Relaxed structures from a DFT study of interstitial H in amorphous Ga-Zn oxide (Ga:Zn = 1:2)

They can include metastable forms and reference structures, such as a clean host or a free molecule. Learned potentials proposed many of the starting structures, and made any amorphous part.

A periodic cell (Ga24HO84Zn48, charge +1), relaxed in r2SCAN:
157
Lattice="12.5613 0 0 0 12.5613 0 0 0 12.5613" pbc="T T T"
Zn 10.793 8.992 0.02
O 4.739 2.651 0.136
O 1.978 2.945 0.059
Zn 0.418 4.059 0.141
Ga 7.051 11.002 0.256
O 5.481 11.95 0.29
O 2.302 12.107 0.411
Zn 6.428 3.572 0.528
O 6.534 9.244 0.486
O 7.626 1.766 0.653
O 2.977 9.424 0.651
O 11.434 10.87 0.741
Ga 8.94 6.349 0.898
O 0.658 7.744 0.979
O 10.462 7.338 1.062
O 9.13 4.471 1.222
Zn 4.755 8.99 1.237
Zn 3.356 2.632 1.488
O 8.327 11.547 1.468
Zn 3.99 11.877 1.517
Zn 0.767 11.586 1.576
Zn 10.828 3.727 1.791
O 12.362 5.007 1.815
Ga 10.087 11.385 1.921
Ga 11.981 6.836 1.99
O 4.625 7.278 2.029
Zn 1.821 8.856 2.112
O 6.389 4.471 2.177
Zn 6.192 6.392 2.16
Ga 8 0.867 2.255
O 9.984 0.65 2.413
O 0.432 0.765 2.508
O 8.057 6.68 2.489
O 3.615 0.921 2.678
O 4.498 10.382 2.696
Ga 8.107 4.305 2.821
O 6.55 0.063 3.115
O 2.219 3.109 3.061
O 1.35 10.652 3.168
Ga 11.422 1.188 3.428
O 8.008 2.487 3.353
Zn 0.526 4.183 3.442
O 10.53 10.419 3.41
Ga 1.946 1.264 3.461
O 11.441 3.031 3.557
O 12.099 7.33 3.722
Ga 5.938 10.988 3.703
Zn 3.931 7.253 3.782
O 2.21 8.097 3.864
Zn 5.006 0.881 4.059
O 7.11 9.67 4.146
O 9.202 4.889 4.195
Zn 12.268 11.002 4.243
Zn 8.753 6.759 4.343
Zn 3.078 10.367 4.256
Zn 3.129 4.182 4.385
O 4.458 5.497 4.467
Zn 8.989 10.2 4.527
O 1.432 5.162 4.778
Ga 1.057 6.966 4.88
O 11.494 0.231 4.997
O 4.659 11.622 4.953
Zn 10.32 3.631 5.119
O 1.797 0.938 5.226
Ga 7.54 2.542 5.151
O 6.94 6.766 5.17
O 4.642 8.504 5.245
Zn 11.345 8.452 5.165
O 5.973 1.683 5.443
O 9.412 8.369 5.39
Ga 6.447 8.499 5.374
Ga 5.748 5.498 5.721
O 12.354 9.951 5.833
O 8.495 11.539 5.778
O 9.154 2.252 5.928
Zn 9.71 0.366 6.076
O 6.856 4.083 6.135
O 3.41 3.451 6.237
O 12.149 6.99 6.276
O 2.783 10.249 6.383
O 2.251 7.195 6.472
Ga 2.536 1.855 6.622
Zn 12.499 0.628 6.672
Ga 3.498 8.526 6.673
Zn 5.2 2.677 6.83
O 11.241 4.092 6.793
Zn 4.352 11.696 6.849
Zn 2.872 5.323 6.873
O 7.106 8.758 7.124
Ga 1.041 10.326 7.103
Ga 10.976 5.869 7.177
O 9.161 6.264 7.156
Ga 8.869 8.102 7.183
Zn 7.43 10.913 7.189
O 4.836 5.784 7.386
O 3.882 0.921 7.474
Zn 7.972 4.801 7.594
O 10.769 0.939 7.666
O 1.057 2.026 7.685
O 0.767 11.915 7.926
Zn 10.183 2.763 8.034
Zn 0.726 7.098 7.97
Zn 0.316 3.749 8.081
O 5.774 11.303 8.174
O 1.545 5.218 8.286
O 4.26 8.499 8.344
O 1.007 9.011 8.443
Zn 6.037 7.593 8.546
O 5.499 3.087 8.673
O 9.526 8.742 8.75
O 8.565 11.434 8.714
O 8.597 3.495 8.789
O 11.579 6.372 8.845
Ga 5.134 4.849 8.998
Zn 10.237 12.44 9.091
Zn 1.353 0.691 9.213
O 6.792 5.782 9.244
Zn 4.485 1.326 9.289
O 11.576 3.302 9.477
Zn 5.207 10.009 9.536
Zn 2.699 8.879 9.579
Zn 7.239 2.591 9.711
Zn 6.999 12.112 9.66
Zn 12.34 9.634 9.806
Zn 10.262 7.442 10.007
Ga 9.05 10.13 10.048
Zn 2.131 5.587 10.109
O 6.527 8.691 10.073
O 10.815 10.906 10.152
O 6.15 1.105 10.295
O 2.856 1.508 10.278
O 3.879 4.797 10.309
Zn 11.379 5.006 10.324
O 3.553 10.464 10.337
O 9.538 1.213 10.71
Ga 7.919 5.383 10.725
O 2.139 7.44 10.656
O 0.206 0.693 10.893
Zn 11.419 2.037 10.903
O 9.68 5.78 10.864
O 11.762 8.202 11.063
Zn 3.472 3.184 11.242
O 0.871 10.367 11.243
O 7.813 11.182 11.157
H 9.208 0.491 11.272
O 7.458 3.736 11.397
O 0.477 5.461 11.369
O 9.116 8.839 11.458
Zn 12.003 11.629 11.569
Ga 0.692 7.341 11.745
Ga 7.317 8.334 11.674
Ga 2.557 10.551 11.859
Zn 1.807 1.114 11.954
Zn 5.937 1.114 12.249
O 7.505 6.547 12.212
Zn 9.075 2.822 12.292
O 11.098 3.043 12.533

A periodic cell (Ga24HO84Zn48, charge +1), relaxed in HSE06:
157
Lattice="12.5613 0 0 0 12.5613 0 0 0 12.5613" pbc="T T T"
Zn 10.789 8.985 0.015
O 4.749 2.658 0.139
O 1.982 2.939 0.064
Zn 0.433 4.072 0.142
Ga 7.052 11.003 0.255
O 5.495 11.963 0.298
O 2.301 12.104 0.405
Zn 6.428 3.58 0.525
O 6.535 9.25 0.486
O 7.631 1.779 0.661
O 2.977 9.434 0.658
O 11.43 10.881 0.74
Ga 8.93 6.372 0.937
O 0.658 7.737 0.974
O 10.469 7.332 1.063
O 9.131 4.495 1.243
Zn 4.753 8.983 1.24
O 8.341 11.565 1.439
Zn 3.36 2.633 1.489
Zn 3.994 11.878 1.512
Zn 0.777 11.593 1.584
Zn 10.835 3.748 1.785
O 12.373 5.012 1.813
Ga 10.091 11.395 1.92
Ga 11.987 6.838 1.989
O 4.625 7.274 2.03
Zn 1.824 8.844 2.112
Ga 7.999 0.859 2.25
O 6.41 4.49 2.17
Zn 6.201 6.402 2.165
O 9.985 0.652 2.421
O 0.437 0.767 2.52
O 8.049 6.76 2.494
O 3.617 0.926 2.676
O 4.497 10.386 2.697
Ga 8.106 4.268 2.823
O 6.566 0.039 3.117
O 2.227 3.109 3.063
O 1.347 10.647 3.169
Ga 11.425 1.193 3.426
O 7.983 2.472 3.358
Zn 0.533 4.173 3.432
O 10.518 10.432 3.407
Ga 1.954 1.27 3.459
O 11.438 3.033 3.55
O 12.098 7.323 3.719
Ga 5.935 10.975 3.706
Zn 3.93 7.242 3.782
O 2.205 8.071 3.856
Zn 5.024 0.863 4.053
O 9.179 4.885 4.186
O 7.1 9.666 4.166
Zn 12.26 10.999 4.246
Zn 8.73 6.757 4.343
Zn 3.075 10.386 4.255
Zn 3.12 4.185 4.399
O 4.463 5.488 4.473
Zn 8.985 10.193 4.536
O 1.424 5.156 4.774
Ga 1.055 6.953 4.872
O 11.503 0.24 4.992
O 4.666 11.615 4.954
Zn 10.312 3.633 5.111
O 1.816 0.946 5.218
Ga 7.533 2.538 5.16
O 6.934 6.764 5.197
Zn 11.345 8.443 5.169
O 4.642 8.49 5.25
O 5.965 1.692 5.441
O 9.414 8.363 5.399
Ga 6.441 8.494 5.387
Ga 5.743 5.493 5.728
O 12.356 9.947 5.833
O 8.505 11.53 5.791
O 9.153 2.247 5.904
Zn 9.716 0.366 6.065
O 6.848 4.08 6.137
O 3.401 3.452 6.245
O 12.146 6.978 6.265
O 2.779 10.243 6.375
O 2.248 7.192 6.464
Ga 2.534 1.853 6.621
Zn 12.495 0.626 6.68
Ga 3.488 8.524 6.664
Zn 5.189 2.682 6.829
O 11.234 4.1 6.788
Zn 4.357 11.703 6.849
Zn 2.875 5.328 6.888
O 7.105 8.751 7.129
Ga 1.042 10.325 7.096
Ga 10.973 5.871 7.175
O 9.162 6.265 7.164
Ga 8.864 8.097 7.183
Zn 7.439 10.907 7.201
O 4.838 5.773 7.396
O 3.882 0.927 7.471
Zn 7.974 4.798 7.599
O 10.766 0.932 7.665
O 1.059 2.029 7.678
O 0.787 11.916 7.913
Zn 10.195 2.762 8.03
Zn 0.722 7.102 7.951
Zn 0.317 3.753 8.071
O 5.773 11.297 8.181
O 1.545 5.223 8.292
O 4.248 8.492 8.332
O 1.008 9.015 8.435
Zn 6.027 7.586 8.553
O 5.49 3.088 8.676
O 9.513 8.745 8.746
O 8.563 11.435 8.724
O 8.588 3.46 8.756
O 11.584 6.381 8.83
Ga 5.133 4.845 9.008
Zn 10.219 12.446 9.095
Zn 1.348 0.7 9.209
Zn 4.486 1.324 9.286
O 6.784 5.77 9.259
O 11.583 3.306 9.473
Zn 5.194 9.994 9.529
Zn 2.696 8.876 9.574
Zn 7.225 2.609 9.71
Zn 6.993 12.105 9.665
Zn 12.346 9.63 9.81
Zn 10.263 7.448 9.996
Ga 9.057 10.131 10.046
Zn 2.138 5.6 10.111
O 6.494 8.665 10.091
O 10.816 10.903 10.146
O 6.156 1.106 10.29
O 2.862 1.513 10.277
O 3.877 4.795 10.312
Zn 11.384 5.017 10.307
O 3.55 10.451 10.349
O 9.563 1.196 10.723
Ga 7.915 5.399 10.739
O 2.136 7.446 10.664
O 9.672 5.778 10.807
O 0.205 0.698 10.891
Zn 11.427 2.051 10.906
O 11.763 8.198 11.061
O 7.791 11.15 11.147
O 0.871 10.369 11.243
H 9.251 0.483 11.298
Zn 3.475 3.184 11.253
O 7.472 3.747 11.397
O 0.477 5.464 11.367
O 9.113 8.843 11.454
Zn 12 11.626 11.558
Ga 0.689 7.338 11.744
Ga 7.318 8.344 11.675
Zn 1.81 1.11 11.941
Ga 2.551 10.544 11.862
Zn 5.946 1.121 12.243
O 7.527 6.561 12.22
Zn 9.076 2.828 12.292
O 11.092 3.053 12.534

A periodic cell (Ga24O84Zn48), relaxed in r2SCAN:
156
Lattice="12.5613 0 0 0 12.5613 0 0 0 12.5613" pbc="T T T"
O 2 2.958 0.069
Zn 0.398 4.03 0.102
O 4.769 2.671 0.167
Ga 7.019 10.959 0.252
O 5.476 11.947 0.307
O 2.285 12.126 0.409
Zn 6.482 3.594 0.538
O 6.524 9.192 0.502
O 7.603 1.762 0.702
O 2.965 9.455 0.651
O 11.442 10.882 0.734
Ga 8.962 6.353 0.894
O 10.492 7.342 1.024
O 0.677 7.747 0.966
O 9.143 4.489 1.245
Zn 4.732 8.968 1.23
O 8.327 11.532 1.416
Zn 3.371 2.638 1.499
Zn 3.97 11.861 1.51
Zn 0.747 11.592 1.566
Zn 10.826 3.713 1.756
O 12.363 5.007 1.789
Ga 10.08 11.375 1.905
Ga 11.994 6.833 1.967
O 4.634 7.255 2.033
Zn 1.811 8.868 2.113
O 6.418 4.518 2.188
Zn 6.256 6.455 2.153
Ga 7.996 0.844 2.27
O 9.967 0.627 2.438
O 0.414 0.754 2.536
O 8.099 6.794 2.466
O 3.616 0.911 2.669
O 4.486 10.371 2.699
Ga 8.125 4.274 2.822
O 6.56 0.036 3.13
O 2.22 3.099 3.066
O 1.34 10.658 3.165
O 8.002 2.472 3.362
Zn 0.511 4.168 3.404
O 10.526 10.429 3.408
Ga 11.4 1.185 3.457
Ga 1.946 1.255 3.46
O 11.42 3.028 3.546
O 12.093 7.341 3.699
Ga 5.924 10.971 3.71
Zn 3.93 7.244 3.779
O 2.204 8.084 3.85
Zn 5.004 0.87 4.052
O 9.187 4.897 4.201
O 7.111 9.671 4.151
Zn 12.263 11.03 4.25
Zn 8.758 6.776 4.319
Zn 3.064 10.397 4.252
Zn 3.084 4.171 4.425
Zn 8.989 10.213 4.534
O 4.393 5.51 4.557
O 1.389 5.151 4.75
Ga 1.047 6.954 4.863
O 11.493 0.243 5.035
O 4.657 11.622 4.959
Zn 10.315 3.639 5.119
O 6.925 6.766 5.116
Zn 11.343 8.463 5.144
O 1.854 0.906 5.217
Ga 7.547 2.536 5.161
O 4.641 8.516 5.228
O 5.965 1.692 5.427
O 9.411 8.38 5.385
Ga 6.445 8.496 5.372
Ga 5.764 5.495 5.717
O 12.343 9.965 5.831
O 8.493 11.533 5.8
O 9.164 2.244 5.923
O 6.87 4.086 6.12
Zn 9.698 0.357 6.161
O 3.4 3.453 6.268
O 12.153 7.005 6.255
O 2.257 7.191 6.45
O 2.762 10.259 6.355
Ga 2.545 1.831 6.627
Ga 3.481 8.543 6.643
Zn 12.446 0.625 6.75
Zn 5.201 2.666 6.83
O 11.272 4.111 6.767
Zn 2.955 5.36 6.907
Zn 4.344 11.695 6.862
O 9.164 6.271 7.134
O 7.091 8.731 7.124
Ga 1.032 10.34 7.097
Ga 10.979 5.881 7.161
Ga 8.862 8.103 7.178
Zn 7.422 10.906 7.206
O 4.913 5.798 7.43
O 3.889 0.915 7.499
Zn 7.961 4.809 7.601
O 10.74 0.927 7.74
O 1.058 2.028 7.672
O 0.802 11.923 7.938
Zn 0.383 3.788 8.03
Zn 0.735 7.116 7.952
Zn 10.247 2.793 8.061
O 5.754 11.257 8.174
O 1.592 5.26 8.286
O 4.222 8.504 8.314
O 0.992 9.03 8.439
Zn 5.966 7.509 8.511
O 5.553 3.046 8.648
O 9.52 8.764 8.734
O 8.53 11.473 8.733
O 8.66 3.55 8.776
O 11.587 6.412 8.819
Ga 5.219 4.78 9.034
Zn 1.373 0.712 9.225
Zn 10.048 0.066 9.304
Zn 4.545 1.398 9.307
O 6.848 5.734 9.253
O 11.678 3.37 9.441
Zn 2.689 8.9 9.561
Zn 5.225 9.954 9.556
Zn 6.933 12.087 9.676
Zn 7.606 2.407 9.844
Zn 12.316 9.696 9.792
Zn 10.26 7.466 10.004
Ga 9.047 10.145 10.032
Zn 2.182 5.603 10.117
O 6.416 8.534 10.085
O 10.779 10.948 10.17
O 6.207 1.124 10.327
O 2.889 1.511 10.288
O 3.916 4.778 10.304
Zn 11.418 5.046 10.299
O 3.567 10.462 10.343
O 9.456 1.442 10.609
Ga 7.977 5.334 10.731
O 2.166 7.459 10.659
Zn 11.347 2.072 10.811
O 0.191 0.749 10.878
O 9.725 5.793 10.857
O 11.787 8.227 11.039
O 7.606 10.951 11.079
O 0.862 10.434 11.214
Zn 3.502 3.184 11.268
O 7.509 3.709 11.425
O 0.512 5.472 11.362
O 9.122 8.819 11.429
Zn 11.975 11.688 11.555
Ga 0.705 7.35 11.73
Ga 7.31 8.317 11.65
Ga 2.546 10.574 11.845
Zn 1.785 1.14 11.948
Zn 9.111 2.574 12.243
O 7.538 6.53 12.202
Zn 5.943 1.117 12.27
O 11.157 2.983 12.55
Zn 10.796 9.001 12.552

A periodic cell (Ga24HO84Zn48, charge -1), relaxed in r2SCAN:
157
Lattice="12.5613 0 0 0 12.5613 0 0 0 12.5613" pbc="T T T"
Zn 0.389 3.996 0.013
O 4.693 2.701 0.116
Ga 6.906 10.969 0.255
O 5.377 11.968 0.345
O 2.23 12.11 0.42
Zn 6.359 3.664 0.546
O 6.468 9.206 0.521
O 7.484 1.821 0.728
O 2.945 9.449 0.667
O 11.36 10.866 0.716
Ga 8.904 6.349 0.881
O 0.639 7.735 0.936
O 10.462 7.306 0.954
O 9.097 4.469 1.173
Zn 4.694 8.942 1.284
O 8.259 11.588 1.324
Zn 3.256 2.641 1.399
Zn 0.684 11.601 1.552
Zn 3.886 11.852 1.565
Zn 10.808 3.724 1.674
O 12.337 5.013 1.716
Ga 11.945 6.821 1.931
Ga 9.984 11.365 1.889
O 4.613 7.237 2.064
Zn 1.725 8.879 2.074
O 6.43 4.554 2.213
Ga 7.934 0.878 2.258
O 9.909 0.629 2.381
Zn 6.244 6.489 2.419
O 8.101 6.908 2.421
O 0.377 0.771 2.492
O 3.538 0.917 2.661
O 4.425 10.369 2.741
Ga 8.136 4.242 2.79
O 2.148 3.1 2.983
O 1.225 10.636 3.136
O 6.539 0.048 3.172
Zn 0.458 4.166 3.333
Ga 11.349 1.204 3.37
O 8.028 2.474 3.38
O 10.363 10.46 3.434
Ga 1.886 1.276 3.461
O 11.363 3.041 3.489
O 12.041 7.403 3.645
Zn 3.836 7.198 3.781
O 2.155 8.144 3.834
Ga 5.851 11 3.768
Zn 4.954 0.922 4.033
O 9.245 4.964 4.082
O 7.035 9.711 4.221
Zn 2.989 10.21 4.222
Zn 12.146 10.997 4.209
Zn 8.681 6.803 4.293
Zn 3.02 4.134 4.391
O 4.349 5.457 4.447
O 1.332 5.201 4.618
Zn 8.87 10.296 4.683
O 6.735 6.753 4.817
Ga 0.971 6.978 4.82
O 11.446 0.256 4.946
O 4.616 11.704 4.981
Zn 10.273 3.684 5.086
Zn 11.231 8.446 5.118
O 1.716 1.03 5.246
O 5.718 2.131 5.216
Ga 7.465 2.649 5.163
O 4.534 8.556 5.193
O 9.311 8.408 5.392
Ga 6.346 8.458 5.362
Ga 5.697 5.418 5.642
O 12.241 9.952 5.81
O 9.106 2.321 5.911
O 8.433 11.637 5.946
Zn 9.69 0.461 6.014
O 7.032 4.256 6.054
O 3.241 3.532 6.223
O 12.09 7.013 6.218
O 2.672 10.221 6.317
O 2.171 7.16 6.391
Zn 12.553 0.704 6.573
Ga 2.588 1.912 6.644
Ga 3.41 8.483 6.64
O 11.223 4.1 6.763
Zn 4.207 11.526 6.845
Zn 2.85 5.325 6.874
Zn 5.539 1.897 7.107
Ga 10.947 5.878 7.14
O 9.146 6.283 7.113
O 6.949 8.46 7.105
Ga 0.942 10.303 7.072
Ga 8.744 8.098 7.171
O 4.814 5.794 7.304
O 3.854 0.833 7.44
H 6.996 1.061 7.43
Zn 7.266 11.925 7.467
O 10.81 0.988 7.6
Zn 7.943 4.843 7.646
O 1.097 2.01 7.73
Zn 0.703 7.109 7.934
O 0.625 11.893 7.899
Zn 10.128 2.771 8.061
Zn 0.314 3.74 8.052
O 1.493 5.254 8.274
O 4.151 8.439 8.276
O 5.511 11.444 8.319
O 1.037 9.01 8.418
O 5.516 3.062 8.616
Zn 5.89 7.592 8.558
O 9.408 8.761 8.729
O 11.548 6.415 8.8
Zn 10.568 12.198 8.817
O 8.584 3.549 8.854
Ga 5.103 4.789 8.862
O 8.65 11.628 8.853
Zn 1.367 0.647 9.18
O 6.743 5.754 9.213
Zn 4.607 0.471 9.368
O 11.575 3.316 9.439
Zn 2.858 8.91 9.612
Zn 7.109 2.656 9.687
Zn 12.409 9.588 9.814
Zn 10.234 7.467 9.947
Zn 5.604 10.317 9.916
Ga 8.962 10.135 9.979
Zn 2.148 5.596 10.09
O 6.386 8.566 10.143
O 10.829 10.82 10.101
O 3.835 4.697 10.185
O 3 1.207 10.256
Zn 11.346 5.014 10.278
Zn 8.008 0.19 10.393
O 6.237 1.045 10.378
O 3.699 10.489 10.428
O 2.132 7.474 10.627
Ga 7.892 5.358 10.678
O 0.154 0.69 10.812
Zn 11.271 1.986 10.81
O 9.65 5.806 10.771
O 9.454 1.298 10.908
Zn 3.56 2.995 11.028
O 11.741 8.198 11.036
O 7.377 10.982 11.009
O 0.888 10.424 11.213
O 0.468 5.471 11.306
O 7.371 3.759 11.408
O 9.055 8.93 11.454
Zn 11.949 11.636 11.535
Ga 0.677 7.324 11.706
Ga 7.278 8.308 11.696
Zn 1.762 1.074 11.877
Ga 2.57 10.58 11.859
Zn 8.966 2.681 12.207
O 7.516 6.533 12.172
Zn 5.849 1.141 12.29
O 1.976 2.91 12.45
O 11.168 3.041 12.472
Zn 10.741 8.991 12.535

A periodic cell (Ga24HO84Zn48, charge -1), relaxed in HSE06:
157
Lattice="12.5613 0 0 0 12.5613 0 0 0 12.5613" pbc="T T T"
Zn 0.39 4.009 0.014
O 4.719 2.709 0.127
Ga 6.903 10.953 0.296
O 5.384 11.963 0.387
O 2.224 12.103 0.423
Zn 6.429 3.629 0.517
O 6.463 9.191 0.536
O 7.555 1.777 0.678
O 2.943 9.467 0.696
O 11.36 10.872 0.728
Ga 8.89 6.381 0.919
O 0.633 7.712 0.92
O 10.45 7.329 0.969
O 9.11 4.528 1.212
Zn 4.687 8.937 1.307
O 8.28 11.572 1.329
Zn 3.272 2.652 1.404
Zn 0.681 11.605 1.565
Zn 3.874 11.837 1.585
Zn 10.788 3.725 1.664
O 12.323 5.003 1.694
Ga 11.938 6.817 1.917
Ga 9.995 11.357 1.907
O 4.595 7.222 2.057
Zn 1.704 8.857 2.066
O 6.447 4.539 2.175
Ga 7.955 0.868 2.251
O 9.919 0.619 2.398
Zn 6.223 6.457 2.374
O 8.065 6.948 2.433
O 0.378 0.766 2.517
O 3.543 0.924 2.661
Ga 8.137 4.242 2.791
O 4.418 10.369 2.783
O 2.155 3.101 2.979
O 1.207 10.613 3.129
O 6.555 0.036 3.15
Zn 0.463 4.155 3.305
Ga 11.352 1.2 3.393
O 8.017 2.474 3.36
Ga 1.896 1.282 3.46
O 11.361 3.037 3.474
O 10.364 10.463 3.453
O 12.047 7.394 3.627
Zn 3.844 7.172 3.785
O 2.16 8.126 3.825
Ga 5.856 11.004 3.791
Zn 4.983 0.92 4.025
O 9.217 4.963 4.098
O 7.028 9.705 4.234
Zn 2.956 10.14 4.209
Zn 12.147 11.008 4.228
Zn 8.653 6.805 4.296
Zn 3.012 4.138 4.401
O 4.367 5.435 4.448
O 1.328 5.203 4.584
Zn 8.862 10.296 4.697
Ga 0.97 6.969 4.808
O 6.734 6.747 4.854
O 11.45 0.262 4.967
O 4.692 11.744 5.019
Zn 10.274 3.681 5.071
Zn 11.237 8.451 5.101
O 1.721 1.039 5.234
O 5.725 2.165 5.187
Ga 7.476 2.653 5.155
O 4.538 8.527 5.195
O 9.319 8.408 5.396
Ga 6.344 8.452 5.369
Ga 5.701 5.406 5.655
O 12.268 9.941 5.806
O 9.116 2.306 5.879
O 8.416 11.643 5.95
Zn 9.696 0.443 6.059
O 7.033 4.247 6.068
O 3.217 3.534 6.229
O 12.094 7.012 6.194
O 2.689 10.198 6.29
O 2.172 7.152 6.378
Zn 12.53 0.678 6.628
Ga 2.563 1.912 6.636
Ga 3.414 8.467 6.634
O 11.227 4.121 6.745
Zn 4.179 11.544 6.846
Zn 2.862 5.328 6.893
Zn 5.507 1.937 7.071
Ga 10.948 5.893 7.121
O 9.152 6.294 7.12
O 6.951 8.46 7.109
Ga 0.967 10.3 7.061
Ga 8.743 8.104 7.165
O 4.821 5.779 7.316
O 3.842 0.857 7.433
H 6.971 1.075 7.432
Zn 7.229 11.918 7.454
O 10.797 0.98 7.64
O 1.087 2.022 7.732
Zn 7.952 4.856 7.651
Zn 0.706 7.123 7.912
O 0.759 11.904 7.862
Zn 10.15 2.792 8.023
Zn 0.326 3.759 8.033
O 1.503 5.271 8.286
O 4.133 8.415 8.272
O 5.477 11.454 8.339
O 1.03 9.022 8.417
O 5.498 3.067 8.616
Zn 5.889 7.604 8.563
O 9.409 8.769 8.714
O 8.591 3.526 8.817
O 11.558 6.433 8.771
Ga 5.109 4.793 8.88
O 8.566 11.607 8.877
Zn 10.358 12.446 9.079
Zn 1.399 0.652 9.173
O 6.745 5.74 9.237
Zn 4.613 0.504 9.344
O 11.585 3.343 9.424
Zn 7.105 2.667 9.646
Zn 2.848 8.909 9.607
Zn 12.384 9.629 9.797
Zn 10.238 7.478 9.92
Zn 5.585 10.321 9.94
Ga 8.975 10.13 9.965
Zn 2.162 5.611 10.097
O 10.801 10.851 10.114
O 3.844 4.705 10.2
Zn 11.356 5.046 10.244
O 6.36 8.559 10.158
O 3.017 1.226 10.264
Zn 7.918 0.149 10.418
O 6.226 1.08 10.395
O 3.681 10.468 10.454
O 2.132 7.477 10.641
O 9.549 1.159 10.741
Ga 7.908 5.361 10.693
O 9.652 5.818 10.715
O 0.181 0.681 10.814
Zn 11.361 2.022 10.79
Zn 3.573 3.005 11.047
O 11.737 8.208 11.018
O 7.341 10.958 11.052
O 0.875 10.41 11.223
O 0.459 5.473 11.304
O 7.461 3.728 11.393
O 9.04 8.935 11.44
Zn 11.943 11.631 11.535
Ga 0.663 7.33 11.689
Ga 7.27 8.318 11.694
Zn 1.789 1.065 11.873
Ga 2.551 10.566 11.873
Zn 9.029 2.566 12.107
O 7.535 6.542 12.173
Zn 5.835 1.127 12.31
O 1.97 2.907 12.462
O 11.1 3.006 12.46
Zn 10.729 8.994 12.514

A periodic cell (Ga24HO84Zn48, charge +1), relaxed in r2SCAN:
157
Lattice="12.5613 0 0 0 12.5613 0 0 0 12.5613" pbc="T T T"
O 1.989 2.962 0.072
Zn 0.398 4.038 0.122
O 4.752 2.69 0.157
O 5.421 11.963 0.325
O 6.506 9.292 0.424
Ga 6.997 11.054 0.407
O 2.278 12.12 0.416
Zn 6.479 3.574 0.538
O 7.585 1.732 0.696
O 2.979 9.449 0.657
O 11.408 10.885 0.728
Ga 8.924 6.384 0.945
O 10.462 7.367 1.025
O 0.654 7.761 0.956
Zn 4.747 8.979 1.238
O 9.111 4.525 1.254
Zn 3.358 2.641 1.5
O 8.303 11.497 1.604
Zn 0.729 11.59 1.559
Zn 3.929 11.854 1.555
Zn 10.802 3.729 1.718
O 12.343 5.022 1.791
Ga 10.097 11.384 1.945
Ga 11.975 6.847 1.961
O 4.625 7.271 2.028
Zn 1.802 8.871 2.102
O 6.414 4.484 2.193
Zn 6.199 6.395 2.199
Ga 7.988 0.852 2.303
O 9.972 0.647 2.428
O 0.408 0.758 2.52
O 8.033 6.855 2.477
O 3.605 0.926 2.679
O 4.5 10.36 2.708
Ga 8.118 4.241 2.829
O 6.519 0.06 3.139
O 2.196 3.103 3.062
O 1.344 10.662 3.152
Ga 11.406 1.204 3.442
O 7.996 2.456 3.389
Zn 0.502 4.192 3.41
O 10.552 10.432 3.438
Ga 1.931 1.258 3.457
O 11.409 3.047 3.52
O 12.118 7.36 3.688
Ga 5.916 10.986 3.735
Zn 3.93 7.253 3.782
O 2.226 8.135 3.867
Zn 4.976 0.88 4.079
O 9.17 4.894 4.193
O 7.106 9.683 4.176
Zn 8.747 6.769 4.295
Zn 3.057 10.329 4.262
Zn 12.291 11.046 4.26
Zn 3.113 4.185 4.374
O 4.458 5.491 4.461
Zn 8.989 10.209 4.524
O 1.426 5.18 4.733
Ga 1.064 6.979 4.86
O 11.49 0.258 5.023
O 4.628 11.615 4.961
Zn 10.304 3.626 5.096
Zn 11.362 8.479 5.125
O 1.828 0.883 5.21
Ga 7.527 2.518 5.189
O 6.955 6.754 5.185
O 9.428 8.358 5.347
O 4.654 8.481 5.261
Ga 6.456 8.484 5.378
O 5.96 1.657 5.473
Ga 5.749 5.489 5.716
O 12.38 9.959 5.828
O 8.511 11.508 5.827
O 9.155 2.245 5.938
Zn 9.705 0.353 6.111
O 6.848 4.069 6.137
O 3.391 3.43 6.217
O 12.158 7.002 6.246
O 2.806 10.224 6.405
O 2.268 7.18 6.463
Ga 2.515 1.828 6.604
Zn 12.443 0.596 6.747
Ga 3.519 8.502 6.695
Zn 5.173 2.679 6.837
O 11.26 4.063 6.753
Zn 2.897 5.306 6.865
Zn 4.319 11.704 6.852
Ga 11.012 5.839 7.128
O 9.192 6.225 7.134
Ga 8.893 8.051 7.116
O 7.141 8.739 7.128
Ga 1.061 10.318 7.105
Zn 7.42 10.874 7.204
O 4.839 5.763 7.377
O 3.869 0.926 7.487
Zn 7.987 4.782 7.581
O 10.714 0.888 7.723
O 1.041 2.007 7.669
Zn 0.752 7.08 7.942
O 0.81 11.903 7.939
Zn 10.195 2.752 8.031
Zn 0.337 3.747 8.067
O 5.761 11.298 8.168
O 1.582 5.198 8.276
O 4.292 8.47 8.368
O 1.036 8.99 8.435
Zn 6.103 7.62 8.582
O 5.505 3.097 8.677
O 9.632 8.673 8.658
O 8.592 3.478 8.781
O 11.645 6.295 8.8
O 8.496 11.366 8.808
Ga 5.147 4.864 9.004
Zn 1.355 0.703 9.224
Zn 10.082 0.031 9.279
Zn 4.465 1.37 9.294
O 6.798 5.81 9.263
O 11.601 3.279 9.442
Zn 5.161 10.009 9.519
Zn 2.704 8.854 9.589
Zn 7.238 2.579 9.717
Zn 6.926 12.094 9.657
Zn 12.395 9.664 9.792
Zn 10.368 7.37 9.904
Ga 9.204 10.034 9.892
O 6.618 8.827 10.044
Zn 2.131 5.575 10.106
O 10.863 10.908 10.07
O 6.124 1.1 10.306
O 2.853 1.541 10.293
O 3.894 4.816 10.316
Zn 11.382 4.942 10.337
O 3.522 10.463 10.333
Ga 7.949 5.365 10.736
O 2.148 7.427 10.668
O 9.567 1.127 10.825
O 9.7 5.786 10.782
O 0.223 0.701 10.89
Zn 11.364 1.995 10.858
O 11.759 8.202 11.019
Zn 3.479 3.213 11.265
O 0.839 10.367 11.289
O 7.478 3.718 11.4
O 0.477 5.456 11.356
O 9.095 9.004 11.436
O 7.869 11.521 11.366
Zn 11.96 11.66 11.544
H 8.496 12.284 11.46
Ga 0.681 7.333 11.729
Ga 7.349 8.372 11.656
Ga 2.535 10.567 11.865
Zn 1.793 1.138 11.964
Zn 9.063 2.517 12.15
O 7.554 6.594 12.181
Zn 5.881 1.124 12.268
O 11.115 3.06 12.49
Zn 10.8 9.012 12.537
